Relaxed crystal structures

Sc2SeS2 (Immm), relaxed in r2SCAN+rVV10:
{"group": "Immm", "cell": {"a": 3.753, "b": 5.099, "c": 11.777}, "sites": [["Sc", "4i", 0, 0, 0.1634], ["Se", "2b", 0, 0.5, 0.5], ["S", "4j", 0.5, 0, 0.3113]]}

Sc2SeS2 (Fddd), relaxed in r2SCAN+rVV10:
{"group": "Fddd", "origin": 1, "cell": {"a": 10.755, "b": 7.383, "c": 22.183}, "sites": [["Sc", "16g", 0, 0, 0.0855], ["Sc", "16g", 0, 0, 0.2525], ["Se", "16f", 0, 0.2584, 0], ["S", "32h", 0.011, 0.2427, 0.1695]]}

Sc2SeS2 (Fdd2), no spin, relaxed in r2SCAN+rVV10:
{"group": "Fdd2", "cell": {"a": 22.413, "b": 10.383, "c": 7.54}, "sites": [["Sc", "16b", 0.0827, 0.0034, 0], ["Sc", "16b", 0.2516, -0.0031, 0.0113], ["S", "8a", 0, 0, 0.2392], ["S", "8a", 0, 0, 0.7687], ["Se", "16b", 0.1662, -0.0051, 0.2574], ["S", "16b", 0.1706, 0.9978, 0.7696]]}

Cu2GaBS4 (I-4), relaxed in r2SCAN+rVV10:
{"group": "I-4", "cell": {"a": 5.119, "c": 9.818}, "sites": [["Cu", "2a", 0, 0, 0], ["Cu", "2c", 0, 0.5, 0.25], ["Ga", "2b", 0, 0, 0.5], ["B", "2d", 0, 0.5, 0.75], ["S", "8g", 0.2184, 0.2769, 0.8626]]}

Ag2Al2SeS3 (C2), relaxed in r2SCAN+rVV10:
{"group": "C2", "cell": {"a": 11.867, "b": 5.723, "c": 5.826, "beta": 118.65}, "sites": [["Ag", "4c", 0.1348, 0, 0.8686], ["Al", "4c", 0.1267, 0.5165, 0.3813], ["Se", "2a", 0, 0.2921, 0], ["S", "2b", 0, 0.719, 0.5], ["S", "4c", 0.2519, 0.2677, 0.7042]]}

Ag2HgSnSe2S2 (C2), relaxed in r2SCAN+rVV10:
{"group": "C2", "cell": {"a": 13.39, "b": 5.815, "c": 5.879, "beta": 115.59}, "sites": [["Ag", "4c", 0.2459, 0, 0.287], ["Hg", "2a", 0, 0.5527, 0], ["Sn", "2b", 0, 0.04, 0.5], ["Se", "4c", 0.1328, 0.7839, 0.8569], ["S", "4c", 0.1161, 0.2664, 0.3641]]}

Ag2HgSnSe2S2 (C2), relaxed in r2SCAN+rVV10:
{"group": "C2", "cell": {"a": 8.403, "b": 11.619, "c": 5.853, "beta": 133.5}, "sites": [["Ag", "2a", 0, 0, 0], ["Ag", "2b", 0, 0.7926, 0.5], ["Sn", "2a", 0, 0.515, 0], ["Hg", "2b", 0, 0.2583, 0.5], ["S", "4c", 0.2705, 0.894, 0.013], ["Se", "4c", 0.7348, 0.1377, 0.4976]]}

Ag2HgSnSe2S2 (C2), relaxed in r2SCANh:
{"group": "C2", "cell": {"a": 13.506, "b": 5.848, "c": 5.882, "beta": 115.42}, "sites": [["Ag", "4c", 0.2497, 0, 0.2853], ["Hg", "2a", 0, 0.5178, 0], ["Sn", "2b", 0, 0.0183, 0.5], ["Se", "4c", 0.129, 0.7709, 0.863], ["S", "4c", 0.1164, 0.2483, 0.3728]]}
